Relaxed structures from a DFT study of Sc on Mg's site in MgO (Fm-3m)

They can include metastable forms and reference structures, such as a clean host or a free molecule. Learned potentials proposed many of the starting structures, and made any amorphous part.

A periodic cell (Mg79O80Sc, charge +1), relaxed in HSE06:
160
Lattice="4.2019 8.4039 -8.4039 8.4039 8.4039 4.2019 8.4039 -8.4039 4.2019" pbc="T T T"
Sc 4.201 6.303 -6.303
O 6.293 6.303 -6.303
Mg 6.337 8.44 -6.302
O 8.404 12.607 -6.301
O 8.403 2.101 -4.202
Mg 10.502 2.108 -4.205
O 12.605 2.101 -4.2
O 2.105 4.207 -4.207
Mg 4.201 4.166 -4.166
O 6.297 4.207 -4.207
Mg 8.41 4.199 -4.198
O 10.504 4.202 -4.202
O 4.201 6.303 -4.211
Mg 6.337 6.303 -4.166
O 8.403 6.303 -4.204
Mg 10.507 6.303 -4.199
O 6.297 8.399 -4.207
Mg 8.41 8.407 -4.198
O 10.504 8.404 -4.202
O 8.403 10.505 -4.202
Mg 10.502 10.498 -4.205
O 12.605 10.505 -4.2
O 10.509 12.611 -4.197
O 12.605 14.707 -4.193
Mg 6.299 0.001 -2.101
O 8.403 -0.002 -2.101
Mg 10.469 0.036 -2.101
O 12.605 -0.009 -2.101
O 2.1 2.101 -2.101
Mg 4.201 2.095 -2.095
O 6.3 2.102 -2.102
Mg 8.397 2.107 -2.101
O 10.506 2.101 -2.101
Mg 12.605 2.124 -2.101
O 14.704 2.101 -2.1
O 4.201 4.204 -2.101
Mg 6.305 4.199 -2.094
O 8.402 4.203 -2.102
Mg 10.504 4.206 -2.101
O 12.605 4.204 -2.101
Mg 14.706 4.206 -2.101
O 6.299 6.303 -2.101
Mg 8.41 6.303 -2.095
O 10.504 6.303 -2.101
Mg 12.605 6.303 -2.101
O 14.706 6.303 -2.1
O 8.402 8.403 -2.102
Mg 10.504 8.4 -2.101
O 12.605 8.402 -2.101
Mg 14.706 8.4 -2.101
O 16.808 8.403 -2.099
Mg 8.397 10.499 -2.101
O 10.506 10.505 -2.101
Mg 12.605 10.482 -2.101
O 14.704 10.505 -2.1
Mg 10.469 12.57 -2.101
O 12.605 12.615 -2.101
Mg 14.741 12.57 -2.101
Mg 6.302 -2.101 0
O 8.403 -2.101 -0.003
Mg 10.468 -2.101 0.035
O 2.095 -0.005 0.005
Mg 4.208 0.003 -0.003
O 6.302 0 0
Mg 8.396 0.003 0.003
O 10.509 -0.005 -0.005
Mg 12.605 0.036 0.036
Mg 2.104 2.108 -0.002
O 4.2 2.1 0.002
Mg 6.302 2.101 0
O 8.404 2.1 -0.002
Mg 10.501 2.108 0.003
O 12.605 2.101 -0.002
Mg 14.708 2.108 0.004
Mg 4.201 4.201 0.003
O 6.302 4.202 0
Mg 8.403 4.201 -0.003
O 10.504 4.202 0
Mg 12.605 4.206 0
O 14.706 4.202 0.001
Mg 16.8 4.199 -0.004
Mg 6.302 6.303 0
O 8.403 6.303 -0.001
Mg 10.507 6.303 -0.003
O 12.605 6.303 0
Mg 14.703 6.303 -0.003
O 16.807 6.303 0.003
Mg 18.873 6.303 -0.035
Mg 8.403 8.405 -0.003
O 10.504 8.404 0
Mg 12.605 8.4 0
O 14.706 8.404 0.001
Mg 16.8 8.407 -0.004
O 18.913 8.399 0.005
Mg 10.501 10.498 0.003
O 12.605 10.505 -0.002
Mg 14.708 10.498 0.004
O 4.201 -4.2 2.102
Mg 6.305 -4.203 2.101
O 8.405 -4.201 2.1
Mg 10.5 -4.205 2.108
Mg 4.223 -2.101 2.102
O 6.304 -2.101 2.101
Mg 8.397 -2.101 2.108
O 10.507 -2.101 2.101
Mg 12.604 -2.101 2.123
O 4.201 -0.002 2.102
Mg 6.305 0.001 2.101
O 8.405 -0.001 2.1
Mg 10.5 0.003 2.108
O 12.605 -0.002 2.101
Mg 14.709 0.003 2.108
Mg 4.207 2.107 2.101
O 6.304 2.102 2.102
Mg 8.403 2.095 2.095
O 10.504 2.101 2.101
Mg 12.605 2.107 2.107
O 14.704 2.1 2.1
Mg 6.299 4.199 2.094
O 8.404 4.204 2.101
Mg 10.508 4.199 2.094
O 12.604 4.203 2.102
Mg 14.703 4.201 2.101
O 16.807 4.204 2.101
O 6.305 6.303 2.101
Mg 8.404 6.303 2.079
O 10.502 6.303 2.101
Mg 12.611 6.303 2.094
O 14.704 6.303 2.101
Mg 16.785 6.303 2.1
O 18.917 6.303 2.101
O 8.404 8.402 2.101
Mg 10.508 8.407 2.094
O 12.604 8.403 2.102
Mg 8.403 -4.198 4.202
O 10.504 -4.202 4.202
O 8.404 -2.101 4.202
Mg 10.501 -2.101 4.205
O 12.605 -2.101 4.204
Mg 8.403 -0.004 4.202
O 10.504 0 4.202
Mg 12.605 0.001 4.205
O 14.706 0 4.202
Mg 10.507 2.094 4.2
O 12.604 2.102 4.204
Mg 14.706 2.101 4.202
O 16.808 2.102 4.2
Mg 8.403 4.166 4.167
O 10.499 4.207 4.207
Mg 12.612 4.199 4.199
O 14.706 4.202 4.202
Mg 16.8 4.199 4.205
Mg 10.54 6.303 4.167
O 12.605 6.303 4.205
Mg 12.598 -2.101 6.297
Mg 14.703 0.003 6.296
Mg 12.611 2.095 6.303
O 14.708 2.1 6.304
Mg 16.807 2.107 6.297
Mg 16.807 0.036 8.369

A periodic cell (Mg79O80Sc, net moment 1 μB), relaxed in HSE06:
160
Lattice="4.2019 8.4039 -8.4039 8.4039 8.4039 4.2019 8.4039 -8.4039 4.2019" pbc="T T T"
Mg 4.201 6.301 -6.308
O 6.304 6.312 -6.317
Mg 6.303 8.407 -6.309
Mg 8.4 10.507 -6.298
O 6.304 4.202 -4.307
O 8.404 2.102 -4.202
Mg 10.509 2.103 -4.203
Mg 4.196 4.202 -4.209
Mg 8.411 4.202 -4.208
O 10.517 4.202 -4.212
O 4.202 6.302 -4.203
Mg 6.303 6.314 -4.233
O 8.404 6.303 -4.202
Mg 10.509 6.301 -4.203
O 6.303 8.404 -4.205
Mg 8.405 8.404 -4.203
O 10.504 8.401 -4.2
O 8.401 10.503 -4.199
Mg 10.503 10.502 -4.199
O 10.501 12.606 -4.199
O 8.407 0 -2.101
Mg 10.51 -0.003 -2.1
O 12.608 -0.003 -2.101
O 2.087 2.092 -2.103
Mg 4.17 2.09 -2.102
O 6.303 2.068 -2.101
Mg 8.435 2.09 -2.101
O 10.518 2.092 -2.099
Mg 12.609 2.098 -2.1
O 14.705 2.099 -2.1
O 4.097 4.202 -2.101
Sc 6.303 4.202 -2.101
O 8.508 4.202 -2.101
Mg 10.53 4.202 -2.099
O 12.608 4.202 -2.097
Mg 14.703 4.202 -2.098
O 16.795 4.202 -2.088
O 6.302 6.336 -2.101
Mg 8.435 6.314 -2.101
O 10.518 6.312 -2.099
Mg 12.609 6.306 -2.1
O 14.705 6.305 -2.1
Mg 16.804 6.302 -2.096
O 8.407 8.404 -2.101
Mg 10.51 8.407 -2.1
O 12.608 8.407 -2.101
Mg 14.707 8.401 -2.107
Mg 8.403 10.504 -2.102
O 10.503 10.503 -2.102
Mg 12.605 10.507 -2.106
O 14.708 10.496 -2.115
Mg 10.501 12.606 -2.104
O 12.596 12.606 -2.113
Mg 14.709 12.606 -2.126
Mg 6.303 -2.1 0
O 8.401 -2.099 -0.002
Mg 10.5 -2.102 -0.003
Mg 0 0 0
O 2.101 0.003 -0.003
Mg 4.201 0 0
O 6.302 0 0.003
Mg 8.404 0 0.001
O 10.505 0 0
Mg 12.605 0.001 -0.001
Mg 2.096 2.103 0.001
O 4.201 2.102 0
Mg 6.302 2.09 0.031
O 8.404 2.102 0.001
Mg 10.509 2.103 0.003
O 12.608 2.099 0.002
Mg 14.706 2.101 0
Mg 4.194 4.202 0.006
Mg 8.409 4.202 0.007
O 10.517 4.202 0.012
Mg 12.608 4.202 0.005
O 14.703 4.202 0.003
Mg 16.802 4.202 0.003
Mg 6.302 6.314 0.031
O 8.403 6.302 0.001
Mg 10.509 6.302 0.003
O 12.608 6.305 0.002
Mg 14.706 6.304 0
O 16.805 6.305 0.003
Mg 18.907 6.306 0.003
Mg 8.404 8.404 0.001
O 10.505 8.404 0
Mg 12.605 8.404 -0.001
O 14.707 8.404 -0.003
Mg 16.808 8.404 -0.001
O 18.908 8.407 0.002
Mg 10.5 10.507 -0.003
O 12.606 10.506 -0.001
Mg 14.707 10.494 -0.031
O 6.301 4.202 0.104
Mg 6.306 -4.202 2.098
O 8.401 -4.202 2.097
Mg 10.479 -4.202 2.099
Mg 4.205 -2.102 2.096
O 6.304 -2.099 2.1
Mg 8.4 -2.097 2.1
O 10.491 -2.092 2.099
Mg 12.574 -2.09 2.1
O 4.202 0 2.101
Mg 6.302 -0.003 2.106
O 8.401 0.003 2.101
Mg 10.499 0.003 2.1
O 12.602 0 2.1
Mg 14.706 0.008 2.101
O 6.301 2.092 2.115
Mg 8.404 2.103 2.106
O 10.506 2.099 2.102
Mg 12.606 2.101 2.101
O 14.706 2.099 2.101
Mg 6.3 4.202 2.126
O 8.413 4.202 2.113
Mg 10.508 4.202 2.104
O 12.609 4.202 2.104
Mg 14.706 4.202 2.101
O 16.804 4.202 2.098
O 6.301 6.312 2.115
Mg 8.404 6.301 2.106
O 10.506 6.305 2.102
Mg 12.606 6.304 2.101
O 14.706 6.305 2.101
Mg 16.807 6.304 2.1
O 18.907 6.305 2.1
O 8.401 8.401 2.101
Mg 10.499 8.401 2.1
O 12.602 8.404 2.1
Mg 14.707 8.397 2.101
O 8.404 -6.305 4.202
Mg 8.404 -4.202 4.202
O 10.492 -4.202 4.211
O 8.404 -2.099 4.202
Mg 10.5 -2.103 4.203
O 12.605 -2.101 4.202
Mg 8.404 0 4.202
O 10.505 -0.002 4.199
Mg 12.604 0.001 4.202
O 14.706 0 4.205
O 8.404 2.099 4.202
Mg 10.506 2.098 4.199
O 12.608 2.099 4.199
Mg 14.707 2.101 4.202
O 16.805 2.099 4.2
Mg 8.404 4.202 4.202
O 10.508 4.202 4.199
Mg 12.611 4.202 4.199
O 14.71 4.202 4.198
Mg 16.805 4.202 4.196
O 18.896 4.202 4.189
O 8.404 6.305 4.202
Mg 10.506 6.306 4.199
O 12.608 6.305 4.199
O 12.605 0 6.303
Mg 14.706 0.003 6.308
Mg 12.609 2.103 6.298
O 14.708 2.099 6.302
Mg 16.804 2.098 6.302
O 12.618 4.202 6.29

A periodic cell (Mg79O80Sc, charge +1), relaxed in DD-r2SCAN (33.3% exact exchange):
160
Lattice="4.1658 8.3316 -8.3316 8.3316 8.3316 4.1658 8.3316 -8.3316 4.1658" pbc="T T T"
Sc 4.165 6.249 -6.248
O 6.244 6.249 -6.248
Mg 6.284 8.368 -6.248
O 8.332 12.498 -6.247
O 8.331 2.083 -4.165
Mg 10.411 2.09 -4.169
O 12.497 2.084 -4.164
O 2.087 4.171 -4.171
O 6.243 4.171 -4.17
Mg 8.338 4.163 -4.161
O 10.414 4.166 -4.166
O 4.165 6.249 -4.17
O 8.331 6.249 -4.167
Mg 10.417 6.249 -4.162
O 6.243 8.327 -4.17
Mg 8.338 8.334 -4.161
O 10.414 8.331 -4.166
O 8.331 10.415 -4.165
Mg 10.411 10.407 -4.169
O 12.497 10.413 -4.164
O 10.419 12.502 -4.16
O 12.497 14.58 -4.161
Mg 4.165 4.129 -4.129
Mg 6.284 6.249 -4.129
Mg 6.245 0.001 -2.083
O 8.33 -0.002 -2.083
Mg 10.378 0.037 -2.083
O 12.497 -0.004 -2.082
O 2.082 2.083 -2.082
Mg 4.165 2.076 -2.076
O 6.246 2.084 -2.083
Mg 8.324 2.089 -2.082
O 10.415 2.084 -2.083
Mg 12.497 2.106 -2.082
O 14.578 2.084 -2.082
O 4.165 4.167 -2.081
Mg 6.251 4.163 -2.075
O 8.329 4.167 -2.084
Mg 10.414 4.17 -2.082
O 12.497 4.168 -2.082
Mg 14.58 4.17 -2.083
O 6.245 6.249 -2.082
Mg 8.338 6.249 -2.076
O 10.414 6.249 -2.083
Mg 12.497 6.249 -2.082
O 14.58 6.249 -2.082
O 8.329 8.331 -2.084
Mg 10.414 8.328 -2.082
O 12.497 8.33 -2.082
Mg 14.58 8.328 -2.083
O 16.664 8.331 -2.081
Mg 8.324 10.408 -2.082
O 10.415 10.413 -2.083
Mg 12.497 10.392 -2.082
O 14.578 10.413 -2.082
Mg 10.378 12.461 -2.083
O 12.497 12.501 -2.082
Mg 14.616 12.461 -2.082
Mg 6.248 -2.083 0.001
O 8.33 -2.083 -0.002
Mg 10.377 -2.083 0.037
O 2.077 -0.005 0.006
Mg 4.172 0.003 -0.002
O 6.248 0 0.001
Mg 8.324 0.003 0.003
O 10.419 -0.005 -0.005
Mg 12.496 0.037 0.037
Mg 2.086 2.09 -0.002
O 4.164 2.082 0.002
Mg 6.248 2.083 0.001
O 8.332 2.082 -0.001
Mg 10.41 2.09 0.003
O 12.496 2.084 -0.001
Mg 14.582 2.09 0.004
Mg 4.165 4.165 0.003
O 6.248 4.166 0.001
Mg 8.331 4.165 -0.002
O 10.413 4.166 0
Mg 12.497 4.17 0.001
O 14.579 4.166 0.001
Mg 16.656 4.163 -0.003
Mg 6.248 6.249 0.001
O 8.331 6.249 -0.001
Mg 10.417 6.249 -0.003
O 12.496 6.249 0.001
Mg 14.576 6.249 -0.002
O 16.662 6.249 0.002
Mg 18.709 6.249 -0.036
Mg 8.331 8.332 -0.002
O 10.413 8.331 0
Mg 12.497 8.328 0.001
O 14.579 8.331 0.001
Mg 16.656 8.334 -0.003
O 18.751 8.327 0.006
Mg 10.41 10.407 0.003
O 12.496 10.413 -0.001
Mg 14.582 10.407 0.004
O 4.166 -4.164 2.084
Mg 6.251 -4.166 2.084
O 8.332 -4.165 2.082
Mg 10.41 -4.168 2.09
Mg 4.187 -2.083 2.084
O 6.25 -2.083 2.083
Mg 8.324 -2.083 2.09
O 10.416 -2.083 2.084
Mg 12.496 -2.083 2.105
O 4.166 -0.002 2.084
Mg 6.251 0.001 2.084
O 8.332 -0.001 2.082
Mg 10.41 0.003 2.09
O 12.496 -0.002 2.084
Mg 14.582 0.003 2.09
Mg 4.172 2.089 2.083
O 6.25 2.084 2.084
Mg 8.331 2.076 2.077
O 10.414 2.083 2.083
Mg 12.497 2.089 2.09
O 14.578 2.082 2.083
Mg 6.245 4.163 2.076
O 8.331 4.167 2.083
Mg 10.417 4.163 2.077
O 12.495 4.167 2.085
Mg 14.577 4.165 2.083
O 16.662 4.167 2.083
O 6.251 6.249 2.083
Mg 8.332 6.249 2.061
O 10.412 6.249 2.083
Mg 12.503 6.249 2.076
O 14.578 6.249 2.084
Mg 16.64 6.249 2.083
O 18.75 6.249 2.083
O 8.331 8.33 2.083
Mg 10.418 8.334 2.077
O 12.495 8.331 2.085
Mg 8.331 4.129 4.13
Mg 10.45 6.249 4.13
Mg 8.331 -4.162 4.166
O 10.414 -4.165 4.167
O 8.331 -2.083 4.166
Mg 10.411 -2.083 4.17
O 12.497 -2.083 4.168
Mg 8.331 -0.004 4.166
O 10.414 0 4.167
Mg 12.496 0.001 4.169
O 14.58 0 4.166
Mg 10.417 2.076 4.164
O 12.496 2.084 4.168
Mg 14.58 2.083 4.166
O 16.663 2.084 4.165
O 10.409 4.171 4.172
Mg 12.504 4.163 4.164
O 14.58 4.166 4.166
Mg 16.655 4.163 4.169
O 12.497 6.249 4.169
Mg 12.49 -2.083 6.243
Mg 14.577 0.003 6.242
Mg 12.503 2.076 6.249
Mg 16.662 2.089 6.243
O 14.581 2.082 6.25
Mg 16.663 0.037 8.296

A periodic cell (Mg79O80Sc, net moment 1 μB), relaxed in DD-r2SCAN (33.3% exact exchange):
160
Lattice="4.1658 8.3316 -8.3316 8.3316 8.3316 4.1658 8.3316 -8.3316 4.1658" pbc="T T T"
Mg 4.165 6.247 -6.253
O 6.25 6.258 -6.262
Mg 6.249 8.335 -6.254
Mg 8.328 10.416 -6.243
O 6.249 4.166 -4.271
O 8.331 2.083 -4.165
Mg 10.419 2.085 -4.166
Mg 4.158 4.166 -4.174
Mg 8.339 4.166 -4.173
O 10.426 4.166 -4.175
O 4.165 6.248 -4.166
O 8.331 6.248 -4.165
Mg 10.419 6.247 -4.166
Mg 6.249 6.261 -4.197
O 6.249 8.333 -4.169
Mg 8.332 8.333 -4.166
O 10.414 8.329 -4.163
O 8.329 10.413 -4.163
Mg 10.413 10.411 -4.162
O 10.41 12.497 -4.162
O 8.335 -0.001 -2.082
Mg 10.42 -0.003 -2.082
O 12.499 -0.003 -2.082
O 6.248 2.043 -2.082
O 2.068 2.074 -2.084
Mg 4.134 2.071 -2.083
Mg 8.362 2.071 -2.082
O 10.428 2.074 -2.081
Mg 12.5 2.08 -2.081
O 14.579 2.082 -2.082
O 4.059 4.166 -2.083
Sc 6.248 4.166 -2.082
O 8.437 4.166 -2.082
Mg 10.44 4.166 -2.08
O 12.5 4.166 -2.079
Mg 14.576 4.166 -2.079
O 16.65 4.166 -2.07
Mg 16.66 6.247 -2.077
O 6.248 6.289 -2.082
Mg 8.362 6.261 -2.082
O 10.428 6.258 -2.081
Mg 12.5 6.252 -2.081
O 14.579 6.25 -2.082
O 8.335 8.333 -2.082
Mg 10.42 8.335 -2.082
O 12.499 8.334 -2.082
Mg 14.58 8.328 -2.088
Mg 8.331 10.414 -2.083
O 10.413 10.413 -2.083
Mg 12.496 10.416 -2.087
O 14.581 10.405 -2.097
Mg 10.411 12.497 -2.086
O 12.488 12.497 -2.095
Mg 14.582 12.497 -2.108
Mg 6.248 -2.083 0.001
O 8.328 -2.081 -0.002
Mg 10.409 -2.084 -0.002
Mg -0.001 0 0
O 2.082 0.003 -0.002
Mg 4.164 -0.001 0.001
O 6.248 -0.001 0.004
Mg 8.331 -0.001 0.001
O 10.414 0 0
Mg 12.496 0.001 -0.001
Mg 2.077 2.085 0.001
O 4.165 2.083 0
Mg 6.247 2.071 0.032
O 8.331 2.083 0.001
Mg 10.419 2.084 0.003
O 12.5 2.081 0.002
Mg 14.579 2.083 0
Mg 4.157 4.166 0.008
Mg 8.338 4.166 0.009
O 10.427 4.166 0.013
Mg 12.5 4.166 0.006
O 14.577 4.166 0.004
Mg 16.657 4.166 0.003
O 8.331 6.248 0.001
Mg 10.419 6.247 0.003
Mg 14.579 6.249 0
Mg 6.247 6.261 0.032
O 12.5 6.25 0.002
O 16.661 6.25 0.003
Mg 18.744 6.252 0.004
Mg 8.331 8.333 0.001
O 10.414 8.332 0
Mg 12.496 8.331 0
O 14.58 8.33 -0.003
Mg 16.663 8.331 0
O 18.745 8.334 0.003
Mg 10.409 10.416 -0.002
O 12.497 10.415 0
Mg 14.58 10.402 -0.031
O 6.247 4.166 0.107
Mg 6.251 -4.166 2.08
O 8.328 -4.166 2.08
Mg 10.388 -4.166 2.081
Mg 4.168 -2.084 2.078
O 6.249 -2.081 2.083
Mg 8.328 -2.079 2.082
O 10.4 -2.074 2.082
Mg 12.465 -2.07 2.083
O 4.165 0 2.083
Mg 6.247 -0.003 2.089
O 8.328 0.003 2.083
Mg 10.408 0.003 2.083
O 12.493 0.001 2.083
Mg 14.58 0.009 2.083
O 6.246 2.074 2.097
Mg 8.331 2.085 2.088
O 10.414 2.082 2.084
Mg 12.497 2.083 2.084
O 14.58 2.082 2.083
Mg 6.246 4.166 2.109
O 8.34 4.166 2.096
Mg 10.417 4.166 2.087
O 12.5 4.166 2.086
Mg 14.58 4.166 2.083
O 16.659 4.166 2.081
Mg 8.331 6.247 2.088
Mg 12.497 6.249 2.084
O 14.58 6.25 2.083
Mg 16.663 6.249 2.083
O 6.246 6.258 2.097
O 10.414 6.25 2.084
O 18.745 6.25 2.083
O 8.328 8.329 2.083
Mg 10.408 8.328 2.083
O 12.493 8.33 2.083
Mg 14.58 8.322 2.083
O 8.331 -6.25 4.166
Mg 8.331 -4.166 4.166
O 10.401 -4.166 4.176
O 8.331 -2.081 4.166
Mg 10.409 -2.085 4.167
O 12.496 -2.083 4.166
Mg 8.331 0 4.166
O 10.414 -0.003 4.164
Mg 12.496 0.001 4.167
O 14.579 0.001 4.17
O 8.331 2.081 4.166
Mg 10.415 2.08 4.163
O 12.499 2.081 4.163
Mg 14.58 2.083 4.166
O 16.66 2.081 4.164
Mg 8.331 4.166 4.166
O 10.418 4.166 4.163
Mg 12.502 4.166 4.163
O 14.582 4.166 4.163
Mg 16.66 4.166 4.161
O 18.733 4.166 4.154
O 8.331 6.25 4.166
Mg 10.415 6.252 4.163
O 12.499 6.25 4.163
O 12.497 0 6.249
Mg 12.5 2.084 6.244
O 14.58 2.082 6.248
Mg 16.659 2.08 6.248
O 12.509 4.166 6.236
Mg 14.579 0.003 6.255

A periodic cell (Mg79O80Sc, charge +1), relaxed in r2SCAN:
160
Lattice="4.2038 8.4076 -8.4076 8.4076 8.4076 4.2038 8.4076 -8.4076 4.2038" pbc="T T T"
O 8.407 4.206 -6.304
Sc 4.202 6.306 -6.305
O 6.299 6.306 -6.304
Mg 6.339 8.443 -6.304
O 8.407 8.406 -6.304
O 8.406 2.102 -4.203
Mg 10.506 2.109 -4.206
O 12.611 2.102 -4.201
O 2.106 4.209 -4.208
Mg 4.202 4.169 -4.168
O 6.299 4.209 -4.208
Mg 8.413 4.201 -4.199
O 10.509 4.204 -4.203
Mg 12.61 4.208 -4.203
O 4.202 6.306 -4.208
Mg 6.339 6.306 -4.168
O 8.406 6.306 -4.205
Mg 10.512 6.306 -4.2
O 12.611 6.306 -4.203
O 6.299 8.403 -4.208
Mg 8.413 8.41 -4.199
O 10.509 8.407 -4.203
Mg 12.61 8.404 -4.203
O 8.406 10.51 -4.203
Mg 10.506 10.503 -4.206
O 12.611 10.509 -4.201
O 10.514 12.617 -4.197
O 12.61 14.713 -4.197
Mg 6.302 0.001 -2.101
O 8.406 -0.002 -2.101
Mg 10.473 0.035 -2.101
O 12.61 -0.005 -2.101
O 2.101 2.102 -2.101
Mg 4.203 2.096 -2.095
O 6.303 2.103 -2.102
Mg 8.4 2.108 -2.101
O 10.51 2.102 -2.101
Mg 12.61 2.126 -2.101
O 14.71 2.102 -2.1
O 4.202 4.206 -2.1
Mg 6.307 4.201 -2.094
O 8.405 4.205 -2.102
Mg 10.508 4.208 -2.101
O 12.61 4.206 -2.101
Mg 14.712 4.208 -2.101
O 16.815 4.205 -2.099
O 6.301 6.306 -2.101
Mg 8.413 6.306 -2.095
O 10.508 6.306 -2.101
Mg 12.61 6.306 -2.101
O 14.712 6.306 -2.1
O 8.405 8.407 -2.102
Mg 10.508 8.404 -2.101
O 12.61 8.406 -2.101
Mg 14.712 8.404 -2.101
O 16.815 8.407 -2.099
Mg 8.4 10.503 -2.101
O 10.51 10.509 -2.101
Mg 12.61 10.486 -2.101
O 14.71 10.509 -2.1
Mg 10.473 12.576 -2.101
O 12.61 12.617 -2.101
Mg 14.747 12.576 -2.101
Mg 6.304 -2.102 0.001
O 8.406 -2.102 -0.002
Mg 10.473 -2.102 0.036
O 2.095 -0.005 0.007
Mg 4.209 0.003 -0.001
O 6.304 0 0.001
Mg 8.4 0.003 0.004
O 10.513 -0.005 -0.004
Mg 12.61 0.035 0.036
Mg 2.104 2.109 -0.001
O 4.202 2.101 0.003
Mg 6.304 2.102 0.001
O 8.407 2.101 -0.001
Mg 10.505 2.109 0.003
O 12.61 2.102 -0.001
Mg 14.714 2.109 0.004
Mg 4.202 4.203 0.004
O 6.304 4.204 0.001
Mg 8.406 4.203 -0.002
O 10.508 4.204 0.001
Mg 12.61 4.208 0.001
O 14.712 4.204 0.002
Mg 16.807 4.201 -0.002
Mg 6.304 6.306 0.001
O 8.406 6.306 -0.001
Mg 10.511 6.306 -0.002
O 12.61 6.306 0.001
Mg 14.709 6.306 -0.002
O 16.814 6.306 0.004
Mg 18.881 6.306 -0.034
Mg 8.407 8.408 -0.002
O 10.508 8.407 0.001
Mg 12.61 8.404 0.001
O 14.711 8.407 0.002
Mg 16.807 8.41 -0.003
O 18.921 8.403 0.006
Mg 10.505 10.503 0.004
O 12.61 10.509 -0.001
Mg 14.714 10.503 0.004
Mg 6.307 -4.205 2.103
O 8.408 -4.203 2.102
Mg 10.505 -4.206 2.11
Mg 4.225 -2.102 2.104
O 6.306 -2.102 2.103
Mg 8.4 -2.102 2.11
O 10.511 -2.102 2.103
Mg 12.609 -2.102 2.126
Mg 6.307 0.001 2.103
O 8.408 -0.001 2.102
Mg 10.505 0.003 2.11
O 12.61 -0.002 2.103
Mg 14.714 0.003 2.11
Mg 4.209 2.108 2.103
O 6.306 2.103 2.104
Mg 8.406 2.096 2.097
O 10.508 2.102 2.103
Mg 12.61 2.108 2.109
O 14.71 2.101 2.102
Mg 6.302 4.201 2.096
O 8.407 4.206 2.103
Mg 10.512 4.201 2.096
O 12.608 4.205 2.104
Mg 14.709 4.203 2.103
O 16.814 4.206 2.103
O 6.307 6.306 2.103
Mg 8.407 6.306 2.08
O 10.506 6.306 2.103
Mg 12.616 6.306 2.096
O 14.71 6.306 2.103
Mg 16.791 6.306 2.102
O 18.921 6.306 2.103
O 8.407 8.406 2.103
Mg 10.512 8.41 2.096
O 12.608 8.407 2.104
O 10.509 -4.203 4.205
Mg 10.505 -2.102 4.208
O 12.61 -2.102 4.207
O 10.509 0 4.205
Mg 12.61 0.001 4.208
O 14.712 0 4.205
Mg 10.511 2.095 4.202
O 12.609 2.103 4.207
Mg 14.712 2.102 4.205
O 16.815 2.103 4.203
Mg 8.407 4.169 4.17
O 10.503 4.209 4.21
Mg 12.617 4.201 4.202
O 14.712 4.204 4.205
Mg 16.807 4.201 4.207
Mg 10.543 6.306 4.17
O 12.61 6.306 4.208
Mg 12.603 -2.102 6.301
Mg 14.709 0.003 6.3
Mg 12.616 2.096 6.307
O 14.714 2.101 6.308
Mg 16.814 2.108 6.301
Mg 16.814 0.035 8.374
